Relaxed structures from a DFT study of these cases:
- MoF6 adsorbed on a full inhibitor layer of acetic acid (bound by AcOH + NH2* → C2H3O2* + NH3; 4.3 per nm²) on amorphous Si3N4 with 4.3 NH2 and 4.3 NH per nm²
- the reaction MoF6 → MoF5* + F* at a full inhibitor layer of acetic acid (bound by AcOH + NH2* → C2H3O2* + NH3; 4.3 per nm²) on amorphous Si3N4 with 4.3 NH2 and 4.3 NH per nm²
- the reaction N-H* + MoF6 → N-MoF5* + HF at a full inhibitor layer of acetic acid (bound by AcOH + NH2* → C2H3O2* + NH3; 4.3 per nm²) on amorphous Si3N4 with 4.3 NH2 and 4.3 NH per nm²
- the reaction [C2H3O2]* + MoF6 → F* + [C2H3O2]MoF5 at a full inhibitor layer of acetic acid (bound by AcOH + NH2* → C2H3O2* + NH3; 4.3 per nm²) on amorphous Si3N4 with 4.3 NH2 and 4.3 NH per nm²
- MoF6 adsorbed on a full inhibitor layer of acetic acid (bound by AcOH + NH2* → C2H3O2* + NH3; 4.3 per nm²), less one molecule per cell, on amorphous Si3N4 with 4.3 NH2 and 4.3 NH per nm²
- the reaction MoF6 → MoF5* + F* at a full inhibitor layer of acetic acid (bound by AcOH + NH2* → C2H3O2* + NH3; 4.3 per nm²), less one molecule per cell, on amorphous Si3N4 with 4.3 NH2 and 4.3 NH per nm²
- the reaction N-H* + MoF6 → N-MoF5* + HF at a full inhibitor layer of acetic acid (bound by AcOH + NH2* → C2H3O2* + NH3; 4.3 per nm²), less one molecule per cell, on amorphous Si3N4 with 4.3 NH2 and 4.3 NH per nm²
- the reaction [C2H3O2]* + MoF6 → F* + [C2H3O2]MoF5 at a full inhibitor layer of acetic acid (bound by AcOH + NH2* → C2H3O2* + NH3; 4.3 per nm²), less one molecule per cell, on amorphous Si3N4 with 4.3 NH2 and 4.3 NH per nm²

They can include metastable forms and reference structures, such as a clean host or a free molecule. Learned potentials proposed many of the starting structures, and made any amorphous part.

A slab (C10F6H33MoN41O10Si31), relaxed in r2SCAN+rVV10 with the first 39 atoms held:
132
Lattice="10.7284 0 0 0.5929 10.8538 0 0 0 25" pbc="T T F"
H 2.188 4.547 6
H 5.754 2.33 6.18
H 10.494 4.261 6.169
H 3.997 7.335 6.398
H 6.981 8.052 6.418
H 3.483 2.948 6.589
H 6.258 10.457 6.727
H 5.228 4.859 6.786
Si 1.007 4.577 6.898
H 1.956 8.568 7.009
H 10.335 1.802 7.179
N 3.734 6.919 7.282
Si 5.192 1.868 7.478
N 3.711 2.662 7.536
N 8.811 6.255 7.483
H 2.967 10.382 7.474
N 5.474 0.144 7.553
H 8.732 0.884 7.606
H 11.187 8.916 7.608
N 0.959 6.191 7.706
Si 7.428 7.49 7.714
N 8.138 0.096 7.828
Si 4.791 5.75 7.882
Si 2.231 7.385 7.867
N 10.335 8.554 8.019
N 1.193 3.546 8.275
Si 10.277 6.88 8.401
N 3.258 10.443 8.433
Si 10.619 2.415 8.501
N 6.178 6.616 8.522
Si 6.697 0.455 8.707
N 6.376 2.136 8.839
Si 2.889 3.427 8.774
Si 9.291 9.658 8.783
Si 8.696 4.95 8.914
N 7.897 8.588 8.904
N 9.094 3.269 8.985
N 3.942 4.813 9.137
N 2.371 7.853 9.543
Si 2.265 0.795 9.616
N 0.543 1.144 9.57
Si 3.479 9.257 9.632
Si 7.489 3.037 9.841
N 9.792 5.965 9.79
N 7.267 4.746 9.877
N 3.086 2.263 9.988
N 4.981 8.63 10
Si 6.638 8.925 10.033
Si 6.421 6.203 10.221
N 7.111 10.532 10.342
N 9.648 10.514 10.306
Si 3.932 5.086 10.833
N 3.425 10.554 10.807
Si 10.517 0.268 10.899
Si 1.972 7.063 11.103
N 7.029 7.6 11.097
N 5.008 6.291 11.235
N 2.299 5.333 11.27
N 7.764 2.501 11.477
Si 10.027 5.748 11.455
Si 8.433 10.301 11.51
Si 3.67 2.455 11.606
N 4.664 3.796 11.637
Si 4.717 7.945 11.635
N 0.964 9.693 11.623
N 0.388 7.046 11.741
N 10.506 4.105 11.811
N 3.043 8 12.13
N 4.75 1.259 12.155
N 10.459 1.365 12.274
Si 9.411 2.764 12.274
Si 1.435 4.229 12.323
N 8.987 8.835 12.343
Si 4.379 10.715 12.269
Si 10.659 8.557 12.43
Si 6.443 1.714 12.52
N 2.211 2.695 12.539
N 8.708 6.008 12.513
Si 7.946 7.501 12.514
H 4.905 4.099 12.579
N 5.24 9.283 12.61
Si 2.15 9.364 12.843
N 7.324 0.309 12.86
Si 1.272 1.396 13.193
H 8.591 5.396 13.314
N 2.93 10.849 13.303
H 5.887 9.279 13.385
H 7.671 0.116 13.791
O 9.055 3.21 13.829
O 6.251 2.687 13.865
O 1.317 4.912 13.869
O 7.045 7.689 13.901
N 0.892 8.768 13.868
O 3.531 5.158 14.127
C 2.407 5.251 14.573
H 1.008 8.052 14.57
O 0.747 1.698 14.724
C 6.554 6.786 14.793
O 7.024 5.686 14.92
H 4.531 7.327 14.865
O 5.387 0.96 15.03
C 5.683 2.129 14.982
C 8.944 2.679 15.07
O 8.554 1.561 15.283
C 5.389 7.34 15.543
F 9.664 7.086 15.561
H 4.879 3.942 15.704
F 9.14 9.582 15.664
H 5.574 8.372 15.839
C 1.493 1.836 15.857
O 2.369 2.654 15.949
H 10.366 3.992 15.924
C 2.097 5.766 15.944
H 8.711 4.561 16.018
C 5.495 3.121 16.074
C 9.339 3.674 16.113
H 1.028 5.86 16.112
H 2.584 6.73 16.092
H 6.458 3.551 16.347
H 5.171 6.715 16.404
H 1.934 10.733 16.599
H 2.519 5.067 16.667
F 0.618 8.633 16.801
C 1.056 0.885 16.917
H 5.023 2.639 16.923
Mo 9.529 8.331 16.93
H 10.695 0.887 16.994
H 9.244 3.241 17.105
F 7.739 7.954 17.148
H 1.525 1.122 17.867
F 9.888 6.994 18.139
F 9.44 9.597 18.257

A slab (C10F6H33MoN41O10Si31), relaxed in r2SCAN+rVV10 with the first 39 atoms held:
132
Lattice="10.7284 0 0 0.5929 10.8538 0 0 0 25" pbc="T T F"
H 2.188 4.547 6
H 5.754 2.33 6.18
H 10.494 4.261 6.169
H 3.997 7.335 6.398
H 6.981 8.052 6.418
H 3.483 2.948 6.589
H 6.258 10.457 6.727
H 5.228 4.859 6.786
Si 1.007 4.577 6.898
H 1.956 8.568 7.009
H 10.335 1.802 7.179
N 3.734 6.919 7.282
Si 5.192 1.868 7.478
N 3.711 2.662 7.536
N 8.811 6.255 7.483
H 2.967 10.382 7.474
N 5.474 0.144 7.553
H 8.732 0.884 7.606
H 11.187 8.916 7.608
N 0.959 6.191 7.706
Si 7.428 7.49 7.714
N 8.138 0.096 7.828
Si 4.791 5.75 7.882
Si 2.231 7.385 7.867
N 10.335 8.554 8.019
N 1.193 3.546 8.275
Si 10.277 6.88 8.401
N 3.258 10.443 8.433
Si 10.619 2.415 8.501
N 6.178 6.616 8.522
Si 6.697 0.455 8.707
N 6.376 2.136 8.839
Si 2.889 3.427 8.774
Si 9.291 9.658 8.783
Si 8.696 4.95 8.914
N 7.897 8.588 8.904
N 9.094 3.269 8.985
N 3.942 4.813 9.137
N 2.371 7.853 9.543
Si 2.264 0.795 9.616
N 0.542 1.144 9.57
Si 3.478 9.257 9.632
Si 7.488 3.037 9.841
N 9.794 5.964 9.79
N 7.266 4.747 9.875
N 3.086 2.262 9.986
N 4.98 8.631 10
Si 6.637 8.925 10.032
Si 6.421 6.203 10.221
N 7.11 10.532 10.342
N 9.647 10.513 10.307
Si 3.933 5.086 10.832
N 3.424 10.553 10.808
Si 10.516 0.267 10.899
Si 1.972 7.063 11.104
N 7.026 7.603 11.098
N 5.008 6.291 11.236
N 2.301 5.334 11.271
N 7.764 2.502 11.478
Si 10.029 5.748 11.456
Si 8.432 10.299 11.51
Si 3.671 2.455 11.602
N 4.668 3.795 11.633
Si 4.718 7.946 11.636
N 0.963 9.692 11.621
N 0.389 7.045 11.745
N 10.509 4.107 11.82
N 3.043 8.001 12.131
N 4.749 1.258 12.15
N 10.458 1.365 12.274
Si 9.411 2.765 12.275
Si 1.439 4.232 12.329
N 8.986 8.833 12.344
Si 4.377 10.716 12.27
Si 10.659 8.557 12.431
Si 6.441 1.712 12.517
N 2.214 2.696 12.536
N 8.706 6.005 12.507
Si 7.946 7.499 12.514
H 4.905 4.098 12.576
N 5.236 9.283 12.616
Si 2.148 9.365 12.841
N 7.314 0.302 12.859
Si 1.27 1.401 13.19
H 8.589 5.395 13.31
N 2.926 10.852 13.303
H 5.901 9.289 13.374
H 7.692 0.138 13.785
O 9.049 3.198 13.832
O 6.251 2.677 13.87
O 1.332 4.921 13.873
O 7.045 7.682 13.902
N 0.89 8.774 13.869
O 3.552 5.102 14.128
C 2.431 5.222 14.58
H 1.002 8.053 14.567
O 0.773 1.75 14.716
C 6.538 6.763 14.769
O 6.986 5.651 14.865
H 4.531 7.371 14.862
O 5.344 0.96 15.017
C 5.664 2.124 14.978
C 8.945 2.645 15.064
O 8.583 1.514 15.258
F 9.705 7.036 15.467
C 5.388 7.322 15.539
H 4.904 3.956 15.698
C 1.535 1.801 15.852
H 10.33 3.981 15.936
C 2.144 5.757 15.948
H 5.609 8.333 15.88
F 9.083 9.488 15.867
H 8.659 4.504 16.037
H 2.407 6.817 15.978
O 2.276 2.721 16.071
C 5.483 3.112 16.075
C 9.312 3.634 16.121
H 1.1 5.639 16.222
H 2.122 10.583 16.199
H 6.454 3.506 16.375
H 5.148 6.67 16.373
C 1.271 0.639 16.743
H 2.778 5.238 16.664
F 0.617 8.53 16.842
H 0.2 0.581 16.947
H 4.977 2.638 16.909
Mo 9.55 8.115 16.97
H 9.231 3.186 17.108
F 7.784 7.637 17.181
H 1.842 0.714 17.664
F 10.003 6.662 18.003
F 9.437 9.204 18.443

A slab (C10F6H33MoN41O10Si31), relaxed in r2SCAN+rVV10 with the first 39 atoms held:
132
Lattice="10.7284 0 0 0.5929 10.8538 0 0 0 25" pbc="T T F"
H 2.188 4.547 6
H 5.754 2.33 6.18
H 10.494 4.261 6.169
H 3.997 7.335 6.398
H 6.981 8.052 6.418
H 3.483 2.948 6.589
H 6.258 10.457 6.727
H 5.228 4.859 6.786
Si 1.007 4.577 6.898
H 1.956 8.568 7.009
H 10.335 1.802 7.179
N 3.734 6.919 7.282
Si 5.192 1.868 7.478
N 3.711 2.662 7.536
N 8.811 6.255 7.483
H 2.967 10.382 7.474
N 5.474 0.144 7.553
H 8.732 0.884 7.606
H 11.187 8.916 7.608
N 0.959 6.191 7.706
Si 7.428 7.49 7.714
N 8.138 0.096 7.828
Si 4.791 5.75 7.882
Si 2.231 7.385 7.867
N 10.335 8.554 8.019
N 1.193 3.546 8.275
Si 10.277 6.88 8.401
N 3.258 10.443 8.433
Si 10.619 2.415 8.501
N 6.178 6.616 8.522
Si 6.697 0.455 8.707
N 6.376 2.136 8.839
Si 2.889 3.427 8.774
Si 9.291 9.658 8.783
Si 8.696 4.95 8.914
N 7.897 8.588 8.904
N 9.094 3.269 8.985
N 3.942 4.813 9.137
N 2.371 7.853 9.543
Si 2.26 0.794 9.618
N 0.536 1.145 9.579
Si 3.483 9.257 9.632
Si 7.494 3.036 9.838
N 9.795 5.963 9.788
N 7.266 4.743 9.874
N 3.08 2.264 9.991
N 4.979 8.627 10.014
Si 6.637 8.917 10.035
Si 6.42 6.199 10.216
N 7.104 10.529 10.341
N 9.642 10.51 10.317
Si 3.93 5.092 10.829
N 3.426 10.556 10.803
Si 10.514 0.265 10.911
Si 1.966 7.069 11.106
N 7.05 7.584 11.08
N 5.009 6.292 11.235
N 2.299 5.338 11.274
Si 10.032 5.749 11.449
N 7.775 2.504 11.476
Si 8.42 10.296 11.515
Si 3.664 2.458 11.606
N 4.657 3.8 11.636
Si 4.703 7.94 11.645
N 0.961 9.686 11.625
N 11.111 7.053 11.748
N 10.514 4.105 11.808
N 3.034 7.996 12.143
N 4.749 1.267 12.16
N 10.464 1.362 12.299
Si 9.422 2.771 12.282
Si 1.439 4.233 12.328
Si 4.385 10.712 12.254
Si 10.646 8.564 12.442
N 8.97 8.834 12.365
Si 6.444 1.722 12.5
N 8.706 5.99 12.506
Si 7.938 7.485 12.506
N 2.216 2.699 12.554
H 4.894 4.107 12.577
N 5.259 9.284 12.596
N 7.301 0.31 12.858
Si 2.143 9.363 12.85
Si 1.282 1.389 13.207
N 2.941 10.842 13.295
H 8.763 5.475 13.379
H 5.774 9.229 13.462
H 7.687 0.152 13.78
O 6.281 2.737 13.829
O 9.097 3.224 13.849
O 6.925 7.542 13.839
O 1.305 4.954 13.854
N 0.87 8.801 13.883
O 3.509 5.176 14.194
C 2.365 5.342 14.571
H 0.942 8.136 14.639
O 0.871 1.759 14.759
C 5.715 2.254 14.969
O 5.35 1.106 15.072
C 8.969 2.618 15.055
C 7.095 6.977 15.054
O 8.555 1.494 15.182
O 8.13 6.451 15.385
H 5.051 6.554 15.365
F 8.613 9.543 15.519
H 4.81 4.004 15.705
C 1.72 1.849 15.831
C 2.005 6.001 15.865
H 0.938 6.193 15.945
C 5.858 7.082 15.882
H 3.275 0.457 16.036
C 5.585 3.301 16.022
H 2.575 6.926 15.972
H 5.566 8.131 15.971
H 2.257 10.56 16.022
H 10.438 3.745 16.061
H 6.515 3.861 16.118
H 8.842 4.466 16.111
C 9.376 3.517 16.172
O 1.983 2.928 16.293
C 2.24 0.557 16.373
H 2.302 5.33 16.672
F 10.349 8.146 16.835
F 10.639 10.7 16.807
H 6.025 6.658 16.868
H 5.305 2.844 16.966
H 9.196 3.026 17.125
Mo 9.262 9.581 17.237
H 2.242 0.614 17.46
F 7.598 0.154 17.641
F 7.92 8.43 17.741
F 9.87 9.542 18.971

A slab (C10F6H33MoN41O10Si31, net moment 0.6 μB), relaxed in r2SCAN+rVV10 with the first 39 atoms held:
132
Lattice="10.7284 0 0 0.5929 10.8538 0 0 0 25" pbc="T T F"
H 2.188 4.547 6
H 5.754 2.33 6.18
H 10.494 4.261 6.169
H 3.997 7.335 6.398
H 6.981 8.052 6.418
H 3.483 2.948 6.589
H 6.258 10.457 6.727
H 5.228 4.859 6.786
Si 1.007 4.577 6.898
H 1.956 8.568 7.009
H 10.335 1.802 7.179
N 3.734 6.919 7.282
Si 5.192 1.868 7.478
N 3.711 2.662 7.536
N 8.811 6.255 7.483
H 2.967 10.382 7.474
N 5.474 0.144 7.553
H 8.732 0.884 7.606
H 11.187 8.916 7.608
N 0.959 6.191 7.706
Si 7.428 7.49 7.714
N 8.138 0.096 7.828
Si 4.791 5.75 7.882
Si 2.231 7.385 7.867
N 10.335 8.554 8.019
N 1.193 3.546 8.275
Si 10.277 6.88 8.401
N 3.258 10.443 8.433
Si 10.619 2.415 8.501
N 6.178 6.616 8.522
Si 6.697 0.455 8.707
N 6.376 2.136 8.839
Si 2.889 3.427 8.774
Si 9.291 9.658 8.783
Si 8.696 4.95 8.914
N 7.897 8.588 8.904
N 9.094 3.269 8.985
N 3.942 4.813 9.137
N 2.371 7.853 9.543
Si 2.266 0.796 9.616
N 0.544 1.142 9.568
Si 3.475 9.255 9.63
Si 7.489 3.036 9.84
N 9.792 5.965 9.79
N 7.264 4.747 9.871
N 3.086 2.263 9.988
N 4.982 8.629 9.996
Si 6.643 8.925 10.035
Si 6.423 6.202 10.225
N 7.11 10.532 10.342
N 9.646 10.514 10.306
Si 3.931 5.086 10.833
N 3.433 10.55 10.805
Si 10.516 0.266 10.898
Si 1.971 7.064 11.107
N 7.028 7.601 11.097
N 5.007 6.292 11.232
N 2.298 5.335 11.27
N 7.764 2.504 11.476
Si 10.028 5.749 11.456
Si 8.434 10.301 11.512
Si 3.67 2.456 11.606
N 4.664 3.798 11.636
Si 4.717 7.944 11.639
N 0.967 9.69 11.616
N 0.388 7.048 11.745
N 10.508 4.107 11.813
N 4.753 1.26 12.15
N 3.044 8.002 12.13
N 10.46 1.366 12.269
Si 9.413 2.765 12.274
Si 1.436 4.231 12.326
N 8.986 8.835 12.344
Si 4.383 10.717 12.27
Si 10.659 8.561 12.435
Si 6.444 1.717 12.52
N 2.211 2.696 12.538
N 8.702 6.004 12.505
Si 7.946 7.5 12.517
H 4.905 4.1 12.579
N 5.244 9.284 12.608
Si 2.149 9.368 12.842
N 7.324 0.311 12.86
Si 1.272 1.397 13.192
H 8.595 5.4 13.315
N 2.933 10.852 13.297
H 5.886 9.273 13.387
H 7.678 0.127 13.791
O 9.055 3.208 13.827
O 6.249 2.692 13.862
O 1.324 4.902 13.876
O 7.039 7.683 13.9
N 0.892 8.784 13.867
O 3.54 5.149 14.12
C 2.42 5.222 14.582
H 0.994 8.096 14.598
O 0.733 1.687 14.719
C 6.555 6.77 14.788
O 7.015 5.663 14.888
H 4.541 7.345 14.899
O 5.372 0.963 15.014
C 5.675 2.131 14.976
C 8.933 2.676 15.068
O 8.542 1.558 15.277
F 9.692 7.078 15.461
C 5.408 7.325 15.565
H 4.885 3.945 15.704
C 1.462 1.801 15.867
H 10.351 3.987 15.932
H 5.618 8.345 15.886
F 9.193 9.559 15.871
O 2.384 2.566 15.963
H 8.698 4.559 16.014
C 2.125 5.69 15.972
C 5.491 3.117 16.074
C 9.323 3.67 16.114
H 2.561 6.678 16.125
H 1.059 5.723 16.175
H 6.458 3.537 16.352
H 5.191 6.684 16.414
H 2.61 5.003 16.667
H 1.808 10.726 16.655
F 0.686 8.48 16.844
C 0.943 0.895 16.93
H 5.011 2.634 16.918
H 10.581 0.927 16.951
Mo 9.59 8.162 16.975
H 9.221 3.239 17.106
F 7.795 7.775 17.171
H 1.375 1.144 17.895
F 9.965 6.68 17.999
F 9.536 9.257 18.453

A slab (C10H33N41O10Si31), relaxed in r2SCAN+rVV10 with the first 39 atoms held:
125
Lattice="10.7284 0 0 0.5929 10.8538 0 0 0 25" pbc="T T F"
H 2.188 4.547 6
H 5.754 2.33 6.18
H 10.494 4.261 6.169
H 3.997 7.335 6.398
H 6.981 8.052 6.418
H 3.483 2.948 6.589
H 6.258 10.457 6.727
H 5.228 4.859 6.786
Si 1.007 4.577 6.898
H 1.956 8.568 7.009
H 10.335 1.802 7.179
N 3.734 6.919 7.282
Si 5.192 1.868 7.478
N 3.711 2.662 7.536
N 8.811 6.255 7.483
H 2.967 10.382 7.474
N 5.474 0.144 7.553
H 8.732 0.884 7.606
H 11.187 8.916 7.608
N 0.959 6.191 7.706
Si 7.428 7.49 7.714
N 8.138 0.096 7.828
Si 4.791 5.75 7.882
Si 2.231 7.385 7.867
N 10.335 8.554 8.019
N 1.193 3.546 8.275
Si 10.277 6.88 8.401
N 3.258 10.443 8.433
Si 10.619 2.415 8.501
N 6.178 6.616 8.522
Si 6.697 0.455 8.707
N 6.376 2.136 8.839
Si 2.889 3.427 8.774
Si 9.291 9.658 8.783
Si 8.696 4.95 8.914
N 7.897 8.588 8.904
N 9.094 3.269 8.985
N 3.942 4.813 9.137
N 2.371 7.853 9.543
Si 2.261 0.793 9.617
N 0.537 1.143 9.573
Si 3.485 9.26 9.635
Si 7.493 3.037 9.838
N 9.795 5.962 9.79
N 7.269 4.744 9.88
N 3.082 2.263 9.989
N 4.979 8.629 10.013
Si 6.634 8.919 10.032
Si 6.419 6.2 10.213
N 7.104 10.53 10.343
N 9.642 10.509 10.315
Si 3.932 5.092 10.829
N 3.418 10.558 10.809
Si 10.514 0.261 10.901
Si 1.967 7.067 11.103
N 7.045 7.588 11.084
N 5.011 6.29 11.239
N 2.298 5.335 11.272
N 7.774 2.503 11.476
Si 10.028 5.747 11.452
Si 8.421 10.297 11.515
Si 3.669 2.456 11.602
N 4.66 3.799 11.633
Si 4.707 7.941 11.636
N 0.961 9.687 11.624
N 0.384 7.047 11.749
N 10.507 4.104 11.817
N 3.036 7.997 12.136
N 4.749 1.265 12.16
N 10.466 1.36 12.283
Si 9.417 2.761 12.277
Si 1.437 4.23 12.321
Si 4.382 10.712 12.258
Si 10.652 8.56 12.436
N 8.976 8.834 12.365
Si 6.443 1.72 12.503
N 2.217 2.699 12.545
N 8.707 5.995 12.515
Si 7.94 7.489 12.504
H 4.92 4.105 12.568
N 5.254 9.282 12.602
Si 2.147 9.363 12.843
N 7.299 0.305 12.863
Si 1.281 1.391 13.189
N 2.939 10.843 13.307
H 8.711 5.461 13.379
H 5.778 9.229 13.461
H 7.736 0.202 13.772
O 6.281 2.732 13.829
O 9.082 3.166 13.856
O 1.303 4.931 13.86
O 6.975 7.592 13.871
N 0.882 8.784 13.879
O 3.501 5.26 14.17
C 2.358 5.343 14.569
H 0.991 8.081 14.594
O 0.827 1.733 14.736
C 5.691 2.267 14.97
C 6.965 6.885 15.019
O 5.324 1.124 15.089
C 9.016 2.55 15.059
O 8.613 1.425 15.214
O 7.823 6.086 15.309
H 4.875 6.978 15.289
H 4.846 4.08 15.628
C 1.644 1.779 15.829
H 10.464 3.833 15.922
C 1.983 5.911 15.905
C 5.775 7.225 15.857
C 5.558 3.338 15.999
H 0.927 6.171 15.955
H 2.553 10.566 16.031
O 2.29 2.759 16.087
H 6.512 3.846 16.139
H 2.608 6.775 16.129
H 5.762 8.298 16.062
C 9.471 3.452 16.16
H 8.809 4.316 16.22
C 1.575 0.532 16.642
H 2.186 5.142 16.652
H 5.797 6.66 16.785
H 0.532 0.301 16.863
H 5.192 2.91 16.927
H 9.479 2.91 17.103
H 2.162 0.638 17.55

A slab (C10H33N41O10Si31), relaxed in r2SCAN+rVV10 with the first 39 atoms held:
125
Lattice="10.7284 0 0 0.5929 10.8538 0 0 0 25" pbc="T T F"
H 2.188 4.547 6
H 5.754 2.33 6.18
H 10.494 4.261 6.169
H 3.997 7.335 6.398
H 6.981 8.052 6.418
H 3.483 2.948 6.589
H 6.258 10.457 6.727
H 5.228 4.859 6.786
Si 1.007 4.577 6.898
H 1.956 8.568 7.009
H 10.335 1.802 7.179
N 3.734 6.919 7.282
Si 5.192 1.868 7.478
N 3.711 2.662 7.536
N 8.811 6.255 7.483
H 2.967 10.382 7.474
N 5.474 0.144 7.553
H 8.732 0.884 7.606
H 11.187 8.916 7.608
N 0.959 6.191 7.706
Si 7.428 7.49 7.714
N 8.138 0.096 7.828
Si 4.791 5.75 7.882
Si 2.231 7.385 7.867
N 10.335 8.554 8.019
N 1.193 3.546 8.275
Si 10.277 6.88 8.401
N 3.258 10.443 8.433
Si 10.619 2.415 8.501
N 6.178 6.616 8.522
Si 6.697 0.455 8.707
N 6.376 2.136 8.839
Si 2.889 3.427 8.774
Si 9.291 9.658 8.783
Si 8.696 4.95 8.914
N 7.897 8.588 8.904
N 9.094 3.269 8.985
N 3.942 4.813 9.137
N 2.371 7.853 9.543
Si 2.261 0.793 9.617
N 0.537 1.142 9.573
Si 3.485 9.26 9.635
Si 7.493 3.037 9.837
N 9.795 5.962 9.79
N 7.269 4.744 9.879
N 3.081 2.263 9.989
N 4.978 8.629 10.015
Si 6.634 8.919 10.033
Si 6.419 6.2 10.213
N 7.105 10.529 10.344
N 9.643 10.507 10.316
Si 3.932 5.091 10.829
N 3.417 10.559 10.81
Si 10.515 0.26 10.901
Si 1.968 7.067 11.103
N 7.046 7.588 11.084
N 5.011 6.29 11.238
N 2.299 5.335 11.272
N 7.775 2.501 11.474
Si 10.03 5.747 11.451
Si 8.422 10.296 11.516
Si 3.668 2.455 11.603
N 4.659 3.798 11.633
Si 4.707 7.941 11.64
N 0.961 9.686 11.627
N 0.385 7.047 11.749
N 10.508 4.104 11.816
N 3.036 7.996 12.138
N 4.749 1.264 12.163
N 10.465 1.36 12.282
Si 9.418 2.761 12.275
Si 1.438 4.229 12.32
Si 4.381 10.712 12.26
Si 10.652 8.559 12.438
N 8.976 8.833 12.367
Si 6.444 1.719 12.501
N 2.217 2.698 12.546
N 8.708 5.993 12.512
Si 7.942 7.488 12.503
H 4.912 4.101 12.57
N 5.25 9.283 12.605
Si 2.147 9.362 12.846
N 7.3 0.305 12.864
Si 1.281 1.391 13.19
N 2.938 10.843 13.31
H 8.728 5.466 13.379
H 5.803 9.244 13.447
H 7.736 0.203 13.774
O 6.284 2.737 13.823
O 9.084 3.172 13.853
O 1.305 4.93 13.86
O 6.963 7.577 13.861
N 0.881 8.784 13.881
O 3.503 5.249 14.178
C 2.357 5.335 14.574
H 0.983 8.083 14.599
O 0.815 1.736 14.731
C 5.712 2.27 14.972
C 7.014 6.918 15.037
O 5.358 1.125 15.101
C 9.012 2.561 15.059
O 8.604 1.438 15.217
H 4.944 6.709 15.339
O 7.935 6.203 15.351
H 4.802 4.039 15.656
C 1.602 1.771 15.845
H 10.463 3.838 15.923
C 1.983 5.898 15.912
C 5.793 7.17 15.857
H 5.6 8.241 15.926
C 5.577 3.346 15.996
H 0.929 6.167 15.961
O 2.29 2.723 16.099
H 6.505 3.913 16.076
H 2.616 6.754 16.145
H 2.432 10.558 16.112
C 9.465 3.468 16.157
H 8.813 4.341 16.205
C 1.442 0.548 16.682
H 2.176 5.12 16.654
H 0.381 0.35 16.837
H 5.906 6.734 16.845
H 5.288 2.915 16.949
H 9.461 2.934 17.104
H 1.973 0.653 17.625

A slab (C10F6H33MoN41O10Si31), relaxed in r2SCAN+rVV10 with the first 39 atoms held:
132
Lattice="10.7284 0 0 0.5929 10.8538 0 0 0 25" pbc="T T F"
H 2.188 4.547 6
H 5.754 2.33 6.18
H 10.494 4.261 6.169
H 3.997 7.335 6.398
H 6.981 8.052 6.418
H 3.483 2.948 6.589
H 6.258 10.457 6.727
H 5.228 4.859 6.786
Si 1.007 4.577 6.898
H 1.956 8.568 7.009
H 10.335 1.802 7.179
N 3.734 6.919 7.282
Si 5.192 1.868 7.478
N 3.711 2.662 7.536
N 8.811 6.255 7.483
H 2.967 10.382 7.474
N 5.474 0.144 7.553
H 8.732 0.884 7.606
H 11.187 8.916 7.608
N 0.959 6.191 7.706
Si 7.428 7.49 7.714
N 8.138 0.096 7.828
Si 4.791 5.75 7.882
Si 2.231 7.385 7.867
N 10.335 8.554 8.019
N 1.193 3.546 8.275
Si 10.277 6.88 8.401
N 3.258 10.443 8.433
Si 10.619 2.415 8.501
N 6.178 6.616 8.522
Si 6.697 0.455 8.707
N 6.376 2.136 8.839
Si 2.889 3.427 8.774
Si 9.291 9.658 8.783
Si 8.696 4.95 8.914
N 7.897 8.588 8.904
N 9.094 3.269 8.985
N 3.942 4.813 9.137
N 2.371 7.853 9.543
Si 2.273 0.797 9.619
N 0.552 1.155 9.57
Si 3.484 9.262 9.636
Si 7.488 3.034 9.844
N 9.8 5.966 9.794
N 7.271 4.743 9.883
N 3.103 2.258 9.983
N 4.976 8.64 10.028
Si 6.635 8.918 10.036
Si 6.415 6.198 10.218
N 7.108 10.53 10.331
N 9.65 10.543 10.297
Si 3.934 5.074 10.833
N 3.415 10.557 10.819
Si 10.518 0.294 10.888
Si 1.98 7.038 11.09
N 7.015 7.59 11.097
N 4.996 6.286 11.233
N 2.292 5.313 11.265
N 7.767 2.479 11.475
Si 10.017 5.735 11.46
Si 8.427 10.329 11.49
Si 3.687 2.44 11.604
N 4.67 3.787 11.634
Si 4.714 7.938 11.644
N 0.966 9.687 11.577
N 10.504 4.096 11.819
N 0.399 7.035 11.753
N 3.022 7.98 12.129
N 4.759 1.247 12.171
N 10.473 1.352 12.288
Si 9.407 2.746 12.293
Si 1.434 4.199 12.309
Si 10.627 8.562 12.31
N 8.977 8.833 12.264
Si 4.394 10.701 12.274
Si 6.459 1.704 12.545
N 2.214 2.672 12.513
N 8.701 6.014 12.502
Si 7.926 7.506 12.516
H 4.965 4.084 12.563
N 5.266 9.269 12.62
Si 2.168 9.363 12.778
N 7.393 0.336 12.867
Si 1.288 1.388 13.206
H 8.559 5.381 13.282
N 2.919 10.819 13.311
H 5.491 9.119 13.598
O 9.046 3.217 13.826
N 0.842 8.786 13.845
H 8.081 10.776 13.785
O 6.255 2.699 13.868
O 1.356 4.782 13.914
O 3.511 5.322 14.045
O 7.174 7.746 13.969
C 2.428 5.144 14.599
H 4.177 6.596 14.555
O 0.764 1.742 14.743
O 6.911 5.676 14.784
F 4.466 7.477 14.828
O 5.531 0.921 15.043
C 5.759 2.104 15.004
C 6.988 6.864 14.985
C 8.916 2.737 15.096
F 10.217 6.933 15.13
F 9.247 9.332 15.212
O 8.591 1.612 15.347
O 2.798 2.209 15.556
Mo 10.921 8.622 15.585
C 1.635 1.961 15.76
H 5.036 3.947 15.759
H 10.206 4.21 15.901
H 8.513 4.645 15.915
C 5.58 3.074 16.117
C 9.205 3.819 16.084
C 2.252 5.278 16.07
F 1.864 8.069 16.159
F 0.654 10.294 16.208
H 1.222 5.486 16.346
C 6.944 7.518 16.322
H 6.588 8.543 16.255
H 6.559 3.428 16.44
H 2.563 4.322 16.498
H 2.914 6.05 16.451
H 7.964 7.539 16.72
H 5.058 2.59 16.935
H 6.321 6.93 16.991
H 10.686 1.673 17.085
C 1.018 1.891 17.121
H 9.112 3.444 17.099
F 10.328 8.135 17.317
H 1.209 2.829 17.645
H 1.529 1.101 17.672
